Relaxed structures from a DFT study of O at the Σ5 (001) twist grain boundary in bcc Mo

They can include metastable forms and reference structures, such as a clean host or a free molecule. Learned potentials proposed many of the starting structures, and made any amorphous part.

A slab (Mo164O), relaxed in r2SCAN with the first 32 atoms held:
165
Lattice="9.9636 0 0 0 9.9636 0 0 0 38.3" pbc="T T F"
Mo 6.091 0.108 15.738
Mo 8.925 0.887 15.743
Mo 5.013 2.987 15.703
Mo 1.109 5.09 15.738
Mo 3.943 5.869 15.743
Mo 0.031 7.969 15.703
Mo 1.841 2.189 15.95
Mo 8.189 3.787 15.952
Mo 6.823 7.171 15.95
Mo 3.207 8.769 15.952
Mo 3.747 1.057 17.239
Mo 6.282 4.921 17.241
Mo 8.729 6.039 17.239
Mo 1.3 9.903 17.241
Mo 6.525 2.136 17.725
Mo 3.495 3.86 17.706
Mo 1.543 7.118 17.725
Mo 8.477 8.842 17.706
Mo 9.441 1.721 18.032
Mo 0.591 4.265 18.031
Mo 4.458 6.703 18.032
Mo 5.572 9.247 18.031
Mo 1.653 2.368 19.405
Mo 8.374 3.621 19.4
Mo 6.635 7.35 19.405
Mo 3.392 8.603 19.4
Mo 7.506 0.505 19.589
Mo 4.61 1.551 19.585
Mo 5.417 4.436 19.588
Mo 2.524 5.487 19.589
Mo 9.592 6.533 19.585
Mo 0.435 9.418 19.588
O 2.503 0.515 5.081
Mo 1.941 1.827 6.383
Mo 3.088 9.181 6.371
Mo 9.167 1.04 6.539
Mo 5.244 2.962 6.519
Mo 7.802 4.13 6.493
Mo 1.148 4.81 6.517
Mo 3.894 6.156 6.519
Mo 7.212 6.859 6.494
Mo 9.759 8.003 6.519
Mo 5.825 9.895 6.534
Mo 7.029 1.981 7.927
Mo 0.028 3.009 7.942
Mo 3.026 3.984 7.89
Mo 5.98 4.988 7.939
Mo 9.024 5.981 7.944
Mo 2.019 6.987 7.891
Mo 5.008 7.958 7.947
Mo 7.976 8.99 7.932
Mo 1.002 0.004 7.972
Mo 4.039 1.004 7.971
Mo 2.026 2.002 9.537
Mo 5.024 3.002 9.549
Mo 8.008 3.989 9.54
Mo 1.039 4.982 9.54
Mo 4.002 5.984 9.543
Mo 6.997 6.979 9.54
Mo 0.019 7.967 9.548
Mo 3.014 8.968 9.536
Mo 6.016 0.004 9.564
Mo 8.988 1.002 9.568
Mo 1.027 0.001 11.108
Mo 4.015 1.003 11.107
Mo 7.004 2.001 11.096
Mo 0.035 2.991 11.1
Mo 3.024 3.989 11.08
Mo 6.006 4.988 11.105
Mo 9.002 5.978 11.107
Mo 2.02 6.978 11.08
Mo 5.006 7.975 11.101
Mo 8.002 8.966 11.098
Mo 6.005 0.015 12.678
Mo 9.003 0.986 12.68
Mo 2.013 1.999 12.715
Mo 5.014 2.992 12.667
Mo 8.014 3.983 12.716
Mo 1.029 4.995 12.67
Mo 4.015 5.97 12.672
Mo 6.994 6.981 12.717
Mo 0.031 7.973 12.667
Mo 3.032 8.965 12.715
Mo 7.005 2.015 14.229
Mo 0.034 2.992 14.223
Mo 3.026 3.966 14.223
Mo 2.022 6.995 14.224
Mo 5.014 7.971 14.223
Mo 8.006 8.947 14.229
Mo 1.071 0.012 14.259
Mo 3.976 0.986 14.258
Mo 6.052 4.993 14.261
Mo 8.958 5.968 14.261
Mo 2.522 0.503 21.051
Mo 9.5 1.536 21.055
Mo 6.526 2.493 21.066
Mo 3.499 3.495 21.064
Mo 0.528 4.454 21.055
Mo 7.504 5.485 21.051
Mo 4.519 6.517 21.055
Mo 1.544 7.475 21.066
Mo 8.481 8.477 21.064
Mo 5.51 9.436 21.055
Mo 1.527 2.486 22.621
Mo 8.499 3.501 22.622
Mo 6.509 7.468 22.621
Mo 3.517 8.483 22.622
Mo 7.503 0.503 22.658
Mo 4.517 1.5 22.658
Mo 5.508 4.488 22.658
Mo 2.521 5.485 22.658
Mo 9.499 6.482 22.658
Mo 0.527 9.47 22.658
Mo 2.52 0.5 24.197
Mo 9.496 1.504 24.197
Mo 6.511 2.496 24.196
Mo 3.517 3.489 24.203
Mo 0.53 4.487 24.196
Mo 7.502 5.482 24.197
Mo 4.514 6.486 24.197
Mo 1.529 7.477 24.196
Mo 8.499 8.471 24.203
Mo 5.512 9.469 24.196
Mo 7.501 0.505 25.804
Mo 4.521 1.5 25.803
Mo 1.527 2.494 25.782
Mo 8.496 3.489 25.796
Mo 5.51 4.486 25.803
Mo 2.519 5.487 25.804
Mo 9.503 6.482 25.803
Mo 6.509 7.476 25.782
Mo 3.514 8.471 25.796
Mo 0.529 9.468 25.803
Mo 2.52 0.492 27.345
Mo 9.486 1.499 27.342
Mo 6.508 2.494 27.318
Mo 3.528 3.49 27.345
Mo 0.529 4.498 27.341
Mo 7.502 5.474 27.345
Mo 4.504 6.481 27.342
Mo 1.526 7.476 27.318
Mo 8.51 8.472 27.345
Mo 5.511 9.48 27.341
Mo 1.525 2.493 28.9
Mo 6.507 7.475 28.899
Mo 7.483 0.511 28.982
Mo 4.523 1.519 28.984
Mo 8.491 3.472 28.983
Mo 5.53 4.478 28.982
Mo 2.501 5.492 28.982
Mo 9.505 6.5 28.984
Mo 3.509 8.454 28.983
Mo 0.548 9.46 28.982
Mo 6.508 2.496 30.324
Mo 1.526 7.478 30.324
Mo 2.534 0.631 30.422
Mo 9.625 1.484 30.421
Mo 3.387 3.505 30.424
Mo 0.513 4.358 30.42
Mo 7.515 5.614 30.422
Mo 4.643 6.466 30.421
Mo 8.369 8.487 30.424
Mo 5.495 9.34 30.42
Mo 1.525 2.496 31.806
Mo 6.506 7.479 31.806

A slab (Mo164O), relaxed in r2SCAN with the first 32 atoms held:
165
Lattice="9.9636 0 0 0 9.9636 0 0 0 38.3" pbc="T T F"
Mo 6.091 0.108 15.738
Mo 8.925 0.887 15.743
Mo 5.013 2.987 15.703
Mo 1.109 5.09 15.738
Mo 3.943 5.869 15.743
Mo 0.031 7.969 15.703
Mo 1.841 2.189 15.95
Mo 8.189 3.787 15.952
Mo 6.823 7.171 15.95
Mo 3.207 8.769 15.952
Mo 3.747 1.057 17.239
Mo 6.282 4.921 17.241
Mo 8.729 6.039 17.239
Mo 1.3 9.903 17.241
Mo 6.525 2.136 17.725
Mo 3.495 3.86 17.706
Mo 1.543 7.118 17.725
Mo 8.477 8.842 17.706
Mo 9.441 1.721 18.032
Mo 0.591 4.265 18.031
Mo 4.458 6.703 18.032
Mo 5.572 9.247 18.031
Mo 1.653 2.368 19.405
Mo 8.374 3.621 19.4
Mo 6.635 7.35 19.405
Mo 3.392 8.603 19.4
Mo 7.506 0.505 19.589
Mo 4.61 1.551 19.585
Mo 5.417 4.436 19.588
Mo 2.524 5.487 19.589
Mo 9.592 6.533 19.585
Mo 0.435 9.418 19.588
O 7.508 0.493 5.044
Mo 6.14 0.215 6.366
Mo 8.875 0.774 6.366
Mo 2.048 2.194 6.518
Mo 4.91 2.772 6.525
Mo 8.094 4.209 6.517
Mo 0.909 4.763 6.504
Mo 4.142 6.191 6.504
Mo 6.92 6.745 6.517
Mo 0.142 8.181 6.524
Mo 3.002 8.759 6.518
Mo 0.017 2.949 7.933
Mo 3.025 3.991 7.927
Mo 6.002 4.97 7.948
Mo 9.013 5.984 7.948
Mo 2.026 6.963 7.927
Mo 5.034 8.006 7.933
Mo 3.991 0.998 7.955
Mo 6.994 1.999 7.951
Mo 8.021 8.955 7.951
Mo 1.06 9.957 7.955
Mo 6.01 0.009 9.521
Mo 9.004 0.983 9.521
Mo 5.002 2.99 9.549
Mo 8.005 3.984 9.55
Mo 1.031 4.978 9.539
Mo 4.019 5.977 9.539
Mo 7.009 6.971 9.55
Mo 0.049 7.965 9.549
Mo 2.026 1.991 9.555
Mo 3.025 8.964 9.555
Mo 4.016 0.993 11.112
Mo 7.007 1.991 11.089
Mo 0.031 2.987 11.096
Mo 3.024 3.981 11.096
Mo 6.017 4.974 11.109
Mo 8.997 5.981 11.109
Mo 2.027 6.974 11.097
Mo 5.019 7.969 11.096
Mo 8.007 8.965 11.089
Mo 1.034 9.962 11.112
Mo 6.011 0.009 12.668
Mo 9.002 0.984 12.669
Mo 2.017 1.997 12.722
Mo 5.016 2.986 12.666
Mo 8.014 3.98 12.719
Mo 1.027 4.987 12.675
Mo 4.023 5.969 12.675
Mo 6.999 6.976 12.719
Mo 0.034 7.971 12.666
Mo 3.033 8.959 12.722
Mo 7.006 2.01 14.227
Mo 0.032 2.988 14.224
Mo 3.025 3.964 14.231
Mo 2.025 6.994 14.231
Mo 5.017 7.97 14.224
Mo 8.008 8.947 14.226
Mo 1.071 0.006 14.263
Mo 3.978 0.987 14.262
Mo 6.054 4.99 14.259
Mo 8.959 5.967 14.259
Mo 2.522 0.503 21.051
Mo 9.501 1.536 21.054
Mo 6.526 2.493 21.066
Mo 3.499 3.496 21.064
Mo 0.528 4.455 21.055
Mo 7.504 5.485 21.051
Mo 4.519 6.518 21.055
Mo 1.545 7.475 21.066
Mo 8.481 8.477 21.064
Mo 5.51 9.436 21.054
Mo 1.528 2.487 22.621
Mo 8.499 3.502 22.622
Mo 6.51 7.469 22.621
Mo 3.518 8.484 22.622
Mo 7.503 0.504 22.659
Mo 4.517 1.501 22.659
Mo 5.509 4.49 22.658
Mo 2.522 5.486 22.658
Mo 9.499 6.483 22.659
Mo 0.527 9.471 22.658
Mo 2.521 0.502 24.197
Mo 9.496 1.506 24.197
Mo 6.511 2.497 24.196
Mo 3.518 3.49 24.203
Mo 0.531 4.489 24.197
Mo 7.503 5.484 24.197
Mo 4.515 6.487 24.197
Mo 1.53 7.479 24.196
Mo 8.499 8.472 24.203
Mo 5.513 9.471 24.196
Mo 7.502 0.507 25.805
Mo 4.522 1.502 25.803
Mo 1.528 2.496 25.782
Mo 8.497 3.491 25.796
Mo 5.511 4.488 25.803
Mo 2.52 5.489 25.804
Mo 9.504 6.484 25.803
Mo 6.51 7.478 25.782
Mo 3.515 8.473 25.796
Mo 0.53 9.47 25.803
Mo 2.522 0.494 27.345
Mo 9.487 1.501 27.342
Mo 6.509 2.497 27.318
Mo 3.529 3.492 27.345
Mo 0.53 4.5 27.342
Mo 7.503 5.476 27.345
Mo 4.505 6.483 27.342
Mo 1.527 7.479 27.318
Mo 8.511 8.474 27.345
Mo 5.512 9.482 27.342
Mo 1.526 2.495 28.9
Mo 6.508 7.477 28.9
Mo 7.484 0.513 28.982
Mo 4.525 1.521 28.984
Mo 8.492 3.474 28.983
Mo 5.531 4.48 28.983
Mo 2.502 5.495 28.982
Mo 9.507 6.503 28.985
Mo 3.511 8.456 28.983
Mo 0.549 9.462 28.983
Mo 6.51 2.499 30.324
Mo 1.529 7.481 30.324
Mo 2.536 0.634 30.423
Mo 9.626 1.487 30.422
Mo 3.388 3.508 30.424
Mo 0.516 4.36 30.42
Mo 7.518 5.616 30.422
Mo 4.644 6.469 30.422
Mo 8.37 8.491 30.424
Mo 5.497 9.342 30.42
Mo 1.526 2.498 31.806
Mo 6.508 7.48 31.806

A slab (Mo164O), relaxed in r2SCAN with the first 32 atoms held:
165
Lattice="9.9636 0 0 0 9.9636 0 0 0 38.3" pbc="T T F"
Mo 6.091 0.108 15.738
Mo 8.925 0.887 15.743
Mo 5.013 2.987 15.703
Mo 1.109 5.09 15.738
Mo 3.943 5.869 15.743
Mo 0.031 7.969 15.703
Mo 1.841 2.189 15.95
Mo 8.189 3.787 15.952
Mo 6.823 7.171 15.95
Mo 3.207 8.769 15.952
Mo 3.747 1.057 17.239
Mo 6.282 4.921 17.241
Mo 8.729 6.039 17.239
Mo 1.3 9.903 17.241
Mo 6.525 2.136 17.725
Mo 3.495 3.86 17.706
Mo 1.543 7.118 17.725
Mo 8.477 8.842 17.706
Mo 9.441 1.721 18.032
Mo 0.591 4.265 18.031
Mo 4.458 6.703 18.032
Mo 5.572 9.247 18.031
Mo 1.653 2.368 19.405
Mo 8.374 3.621 19.4
Mo 6.635 7.35 19.405
Mo 3.392 8.603 19.4
Mo 7.506 0.505 19.589
Mo 4.61 1.551 19.585
Mo 5.417 4.436 19.588
Mo 2.524 5.487 19.589
Mo 9.592 6.533 19.585
Mo 0.435 9.418 19.588
O 4.518 4.452 5.076
Mo 4.891 3.082 6.383
Mo 4.16 5.82 6.37
Mo 6.041 0.28 6.494
Mo 8.842 0.786 6.504
Mo 8.143 3.94 6.547
Mo 0.886 5.042 6.544
Mo 0.192 8.17 6.507
Mo 3.009 8.709 6.506
Mo 2.105 2.011 6.56
Mo 6.886 6.964 6.553
Mo 1.047 0.035 7.928
Mo 3.999 0.989 7.921
Mo 7.008 2.017 7.938
Mo 0.037 2.993 7.917
Mo 8.994 5.97 7.918
Mo 2.029 6.952 7.933
Mo 5.024 7.968 7.924
Mo 7.983 8.927 7.925
Mo 2.994 3.972 7.951
Mo 6.035 4.989 7.954
Mo 5.999 0.009 9.526
Mo 8.999 0.985 9.531
Mo 5.007 2.988 9.525
Mo 4.022 5.971 9.528
Mo 0.033 7.976 9.529
Mo 3.028 8.958 9.543
Mo 2.017 1.987 9.585
Mo 8.016 3.983 9.574
Mo 1.015 4.987 9.561
Mo 7.01 6.977 9.582
Mo 4.012 0.993 11.102
Mo 7.004 1.998 11.096
Mo 0.035 2.985 11.092
Mo 3.019 3.977 11.093
Mo 6.017 4.981 11.103
Mo 8.99 5.98 11.101
Mo 2.025 6.972 11.095
Mo 5.015 7.969 11.091
Mo 7.996 8.966 11.089
Mo 1.038 9.958 11.101
Mo 6.01 0.006 12.666
Mo 9.002 0.984 12.67
Mo 2.016 1.995 12.73
Mo 5.014 2.985 12.659
Mo 8.013 3.981 12.725
Mo 1.026 4.99 12.679
Mo 4.019 5.968 12.667
Mo 6.994 6.976 12.728
Mo 0.032 7.97 12.661
Mo 3.03 8.961 12.715
Mo 7.005 2.012 14.229
Mo 0.032 2.986 14.22
Mo 3.025 3.965 14.227
Mo 2.023 6.993 14.229
Mo 5.014 7.97 14.22
Mo 8.006 8.949 14.226
Mo 1.07 0.003 14.258
Mo 3.977 0.988 14.257
Mo 6.051 4.989 14.258
Mo 8.958 5.97 14.256
Mo 2.523 0.504 21.052
Mo 9.501 1.537 21.055
Mo 6.526 2.494 21.066
Mo 3.499 3.496 21.064
Mo 0.528 4.455 21.055
Mo 7.504 5.486 21.051
Mo 4.519 6.519 21.054
Mo 1.544 7.476 21.066
Mo 8.481 8.478 21.064
Mo 5.51 9.437 21.054
Mo 1.528 2.489 22.621
Mo 8.499 3.503 22.622
Mo 6.51 7.47 22.621
Mo 3.518 8.485 22.622
Mo 7.503 0.505 22.658
Mo 4.517 1.502 22.659
Mo 5.509 4.491 22.658
Mo 2.521 5.487 22.658
Mo 9.499 6.484 22.658
Mo 0.527 9.472 22.658
Mo 2.521 0.503 24.197
Mo 9.497 1.507 24.197
Mo 6.511 2.498 24.196
Mo 3.518 3.492 24.203
Mo 0.531 4.49 24.197
Mo 7.503 5.485 24.197
Mo 4.515 6.489 24.197
Mo 1.53 7.48 24.196
Mo 8.499 8.474 24.203
Mo 5.513 9.472 24.196
Mo 7.502 0.509 25.804
Mo 4.522 1.504 25.803
Mo 1.528 2.498 25.782
Mo 8.497 3.493 25.796
Mo 5.511 4.489 25.803
Mo 2.52 5.491 25.804
Mo 9.504 6.486 25.803
Mo 6.51 7.48 25.782
Mo 3.515 8.475 25.796
Mo 0.53 9.471 25.803
Mo 2.522 0.496 27.345
Mo 9.487 1.503 27.342
Mo 6.509 2.499 27.318
Mo 3.529 3.494 27.345
Mo 0.53 4.502 27.342
Mo 7.503 5.478 27.345
Mo 4.505 6.485 27.342
Mo 1.527 7.481 27.318
Mo 8.511 8.476 27.345
Mo 5.512 9.484 27.341
Mo 1.526 2.498 28.9
Mo 6.508 7.479 28.9
Mo 7.484 0.515 28.982
Mo 4.525 1.523 28.984
Mo 8.493 3.477 28.983
Mo 5.531 4.483 28.983
Mo 2.502 5.497 28.982
Mo 9.507 6.505 28.984
Mo 3.511 8.458 28.983
Mo 0.55 9.464 28.983
Mo 6.51 2.501 30.324
Mo 1.528 7.482 30.324
Mo 2.536 0.637 30.422
Mo 9.626 1.489 30.421
Mo 3.388 3.51 30.424
Mo 0.515 4.363 30.42
Mo 7.518 5.618 30.422
Mo 4.644 6.471 30.422
Mo 8.37 8.492 30.424
Mo 5.497 9.345 30.42
Mo 1.526 2.501 31.806
Mo 6.508 7.483 31.806

A slab (Mo164O), relaxed in r2SCAN with the first 32 atoms held:
165
Lattice="9.9636 0 0 0 9.9636 0 0 0 38.3" pbc="T T F"
Mo 6.091 0.108 15.738
Mo 8.925 0.887 15.743
Mo 5.013 2.987 15.703
Mo 1.109 5.09 15.738
Mo 3.943 5.869 15.743
Mo 0.031 7.969 15.703
Mo 1.841 2.189 15.95
Mo 8.189 3.787 15.952
Mo 6.823 7.171 15.95
Mo 3.207 8.769 15.952
Mo 3.747 1.057 17.239
Mo 6.282 4.921 17.241
Mo 8.729 6.039 17.239
Mo 1.3 9.903 17.241
Mo 6.525 2.136 17.725
Mo 3.495 3.86 17.706
Mo 1.543 7.118 17.725
Mo 8.477 8.842 17.706
Mo 9.441 1.721 18.032
Mo 0.591 4.265 18.031
Mo 4.458 6.703 18.032
Mo 5.572 9.247 18.031
Mo 1.653 2.368 19.405
Mo 8.374 3.621 19.4
Mo 6.635 7.35 19.405
Mo 3.392 8.603 19.4
Mo 7.506 0.505 19.589
Mo 4.61 1.551 19.585
Mo 5.417 4.436 19.588
Mo 2.524 5.487 19.589
Mo 9.592 6.533 19.585
Mo 0.435 9.418 19.588
O 5.932 4.83 5.858
Mo 6.001 0.253 6.498
Mo 8.893 0.817 6.511
Mo 2.199 2.195 6.486
Mo 4.968 2.959 6.471
Mo 8.02 4.157 6.507
Mo 0.861 4.759 6.492
Mo 4.172 6.121 6.499
Mo 6.955 6.791 6.524
Mo 0.122 8.146 6.509
Mo 2.975 8.705 6.486
Mo 1.029 0.009 7.909
Mo 4.013 1.003 7.931
Mo 7.015 1.985 7.942
Mo 0.021 2.958 7.926
Mo 3.013 4.001 7.941
Mo 9.014 5.968 7.938
Mo 2.015 6.957 7.923
Mo 5.021 7.988 7.925
Mo 7.998 8.947 7.915
Mo 6.005 4.966 8.022
Mo 6.01 0.004 9.538
Mo 9.006 0.98 9.549
Mo 2.025 1.989 9.548
Mo 5.003 2.979 9.539
Mo 1.019 4.981 9.541
Mo 4.011 5.994 9.543
Mo 0.035 7.973 9.53
Mo 3.022 8.968 9.527
Mo 8.017 3.976 9.556
Mo 7.018 6.984 9.56
Mo 4.013 0.993 11.11
Mo 7.008 1.993 11.098
Mo 0.038 2.981 11.092
Mo 3.02 3.983 11.095
Mo 6.015 4.984 11.113
Mo 8.995 5.976 11.107
Mo 2.019 6.974 11.094
Mo 5.016 7.974 11.091
Mo 8.007 8.966 11.087
Mo 1.038 9.963 11.097
Mo 6.011 0.01 12.675
Mo 9.004 0.984 12.676
Mo 2.015 1.998 12.721
Mo 5.013 2.987 12.664
Mo 8.015 3.981 12.722
Mo 1.028 4.99 12.677
Mo 4.019 5.971 12.675
Mo 6.996 6.978 12.721
Mo 0.034 7.973 12.662
Mo 3.032 8.961 12.714
Mo 7.005 2.012 14.229
Mo 0.033 2.988 14.222
Mo 3.025 3.965 14.228
Mo 2.024 6.994 14.23
Mo 5.015 7.97 14.22
Mo 8.007 8.948 14.228
Mo 1.071 0.005 14.257
Mo 3.979 0.987 14.26
Mo 6.053 4.99 14.261
Mo 8.958 5.967 14.258
Mo 2.522 0.504 21.051
Mo 9.501 1.537 21.054
Mo 6.526 2.494 21.066
Mo 3.499 3.496 21.064
Mo 0.528 4.455 21.055
Mo 7.504 5.486 21.051
Mo 4.519 6.518 21.055
Mo 1.544 7.476 21.066
Mo 8.481 8.478 21.064
Mo 5.51 9.437 21.054
Mo 1.528 2.488 22.621
Mo 8.499 3.503 22.622
Mo 6.51 7.47 22.621
Mo 3.518 8.485 22.622
Mo 7.503 0.505 22.658
Mo 4.517 1.502 22.659
Mo 5.509 4.49 22.658
Mo 2.521 5.487 22.658
Mo 9.499 6.484 22.659
Mo 0.527 9.472 22.658
Mo 2.521 0.503 24.197
Mo 9.496 1.507 24.197
Mo 6.511 2.498 24.196
Mo 3.518 3.491 24.203
Mo 0.531 4.49 24.197
Mo 7.503 5.485 24.197
Mo 4.515 6.488 24.197
Mo 1.53 7.48 24.196
Mo 8.499 8.473 24.203
Mo 5.513 9.472 24.196
Mo 7.502 0.508 25.805
Mo 4.522 1.503 25.803
Mo 1.528 2.497 25.782
Mo 8.497 3.493 25.796
Mo 5.511 4.489 25.803
Mo 2.52 5.49 25.804
Mo 9.504 6.485 25.803
Mo 6.51 7.479 25.782
Mo 3.515 8.474 25.796
Mo 0.53 9.471 25.803
Mo 2.522 0.495 27.345
Mo 9.487 1.503 27.342
Mo 6.509 2.498 27.318
Mo 3.529 3.493 27.345
Mo 0.53 4.501 27.341
Mo 7.503 5.477 27.345
Mo 4.505 6.484 27.342
Mo 1.527 7.48 27.318
Mo 8.511 8.475 27.345
Mo 5.512 9.483 27.341
Mo 1.526 2.497 28.9
Mo 6.508 7.479 28.9
Mo 7.484 0.515 28.983
Mo 4.525 1.523 28.984
Mo 8.492 3.476 28.983
Mo 5.531 4.482 28.982
Mo 2.502 5.497 28.982
Mo 9.507 6.504 28.984
Mo 3.51 8.457 28.983
Mo 0.549 9.464 28.982
Mo 6.509 2.5 30.324
Mo 1.528 7.482 30.325
Mo 2.536 0.636 30.422
Mo 9.626 1.488 30.421
Mo 3.389 3.51 30.424
Mo 0.515 4.362 30.42
Mo 7.517 5.617 30.422
Mo 4.644 6.47 30.422
Mo 8.371 8.492 30.424
Mo 5.497 9.344 30.42
Mo 1.526 2.501 31.806
Mo 6.508 7.483 31.805

A slab (Mo164O), relaxed in r2SCAN with the first 32 atoms held:
165
Lattice="9.9636 0 0 0 9.9636 0 0 0 38.3" pbc="T T F"
Mo 6.091 0.108 15.738
Mo 8.925 0.887 15.743
Mo 5.013 2.987 15.703
Mo 1.109 5.09 15.738
Mo 3.943 5.869 15.743
Mo 0.031 7.969 15.703
Mo 1.841 2.189 15.95
Mo 8.189 3.787 15.952
Mo 6.823 7.171 15.95
Mo 3.207 8.769 15.952
Mo 3.747 1.057 17.239
Mo 6.282 4.921 17.241
Mo 8.729 6.039 17.239
Mo 1.3 9.903 17.241
Mo 6.525 2.136 17.725
Mo 3.495 3.86 17.706
Mo 1.543 7.118 17.725
Mo 8.477 8.842 17.706
Mo 9.441 1.721 18.032
Mo 0.591 4.265 18.031
Mo 4.458 6.703 18.032
Mo 5.572 9.247 18.031
Mo 1.653 2.368 19.405
Mo 8.374 3.621 19.4
Mo 6.635 7.35 19.405
Mo 3.392 8.603 19.4
Mo 7.506 0.505 19.589
Mo 4.61 1.551 19.585
Mo 5.417 4.436 19.588
Mo 2.524 5.487 19.589
Mo 9.592 6.533 19.585
Mo 0.435 9.418 19.588
O 6.93 1.847 5.855
Mo 9.025 1.165 6.505
Mo 1.868 1.767 6.495
Mo 5.17 3.131 6.499
Mo 7.956 3.796 6.522
Mo 1.109 5.156 6.508
Mo 3.978 5.704 6.479
Mo 7.005 7.206 6.507
Mo 9.887 7.795 6.512
Mo 3.208 9.169 6.482
Mo 5.958 9.943 6.471
Mo 4.015 1.009 7.945
Mo 0.051 2.98 7.933
Mo 3.015 3.965 7.921
Mo 6.021 5 7.93
Mo 8.998 5.955 7.92
Mo 2.028 6.98 7.902
Mo 5.013 7.977 7.926
Mo 8.012 8.955 7.94
Mo 1.02 9.933 7.93
Mo 7.007 1.971 8.019
Mo 9.017 0.981 9.545
Mo 5.01 3.007 9.538
Mo 1.033 4.985 9.533
Mo 4.021 5.976 9.514
Mo 0.04 7.955 9.546
Mo 3.025 8.96 9.546
Mo 6.002 9.956 9.543
Mo 2.019 1.987 9.552
Mo 8.018 3.99 9.559
Mo 7.009 6.975 9.553
Mo 4.013 0.996 11.105
Mo 7.007 1.997 11.103
Mo 0.036 2.985 11.096
Mo 3.021 3.978 11.091
Mo 6.018 4.984 11.102
Mo 9.001 5.979 11.1
Mo 2.032 6.975 11.083
Mo 5.014 7.967 11.097
Mo 8.01 8.96 11.098
Mo 1.042 9.953 11.103
Mo 6.01 0.008 12.674
Mo 9.006 0.986 12.677
Mo 2.018 1.995 12.723
Mo 5.017 2.99 12.664
Mo 8.016 3.979 12.723
Mo 1.031 4.992 12.671
Mo 4.022 5.967 12.666
Mo 7 6.978 12.725
Mo 0.035 7.966 12.666
Mo 3.034 8.963 12.718
Mo 7.006 2.011 14.231
Mo 0.035 2.989 14.222
Mo 3.026 3.966 14.228
Mo 2.026 6.992 14.225
Mo 5.017 7.97 14.223
Mo 8.009 8.946 14.229
Mo 1.073 0.007 14.258
Mo 3.979 0.986 14.256
Mo 6.053 4.988 14.258
Mo 8.962 5.97 14.259
Mo 2.522 0.504 21.051
Mo 9.501 1.537 21.055
Mo 6.526 2.494 21.066
Mo 3.499 3.496 21.064
Mo 0.528 4.455 21.054
Mo 7.504 5.486 21.051
Mo 4.519 6.519 21.054
Mo 1.545 7.476 21.066
Mo 8.481 8.478 21.064
Mo 5.51 9.437 21.055
Mo 1.528 2.489 22.621
Mo 8.499 3.504 22.622
Mo 6.51 7.471 22.621
Mo 3.517 8.485 22.622
Mo 7.503 0.506 22.658
Mo 4.517 1.503 22.659
Mo 5.509 4.491 22.658
Mo 2.521 5.487 22.659
Mo 9.499 6.484 22.659
Mo 0.527 9.473 22.658
Mo 2.521 0.504 24.197
Mo 9.496 1.507 24.197
Mo 6.511 2.499 24.196
Mo 3.518 3.492 24.203
Mo 0.531 4.491 24.196
Mo 7.503 5.486 24.197
Mo 4.514 6.489 24.197
Mo 1.529 7.481 24.196
Mo 8.499 8.474 24.203
Mo 5.513 9.473 24.197
Mo 7.501 0.509 25.804
Mo 4.522 1.504 25.803
Mo 1.528 2.498 25.782
Mo 8.497 3.494 25.796
Mo 5.511 4.49 25.803
Mo 2.52 5.491 25.805
Mo 9.504 6.486 25.803
Mo 6.51 7.48 25.782
Mo 3.515 8.476 25.796
Mo 0.529 9.472 25.803
Mo 2.521 0.497 27.345
Mo 9.487 1.504 27.343
Mo 6.509 2.499 27.318
Mo 3.529 3.495 27.345
Mo 0.53 4.503 27.342
Mo 7.503 5.479 27.345
Mo 4.505 6.486 27.342
Mo 1.527 7.481 27.318
Mo 8.511 8.476 27.345
Mo 5.512 9.485 27.342
Mo 1.526 2.498 28.9
Mo 6.508 7.48 28.9
Mo 7.484 0.516 28.982
Mo 4.524 1.524 28.984
Mo 8.492 3.477 28.983
Mo 5.531 4.483 28.983
Mo 2.502 5.498 28.982
Mo 9.507 6.506 28.984
Mo 3.51 8.459 28.983
Mo 0.549 9.465 28.983
Mo 6.509 2.501 30.324
Mo 1.528 7.483 30.324
Mo 2.536 0.637 30.423
Mo 9.626 1.49 30.422
Mo 3.388 3.511 30.424
Mo 0.515 4.364 30.42
Mo 7.517 5.62 30.422
Mo 4.644 6.472 30.422
Mo 8.37 8.493 30.424
Mo 5.497 9.346 30.421
Mo 1.525 2.502 31.806
Mo 6.507 7.484 31.806
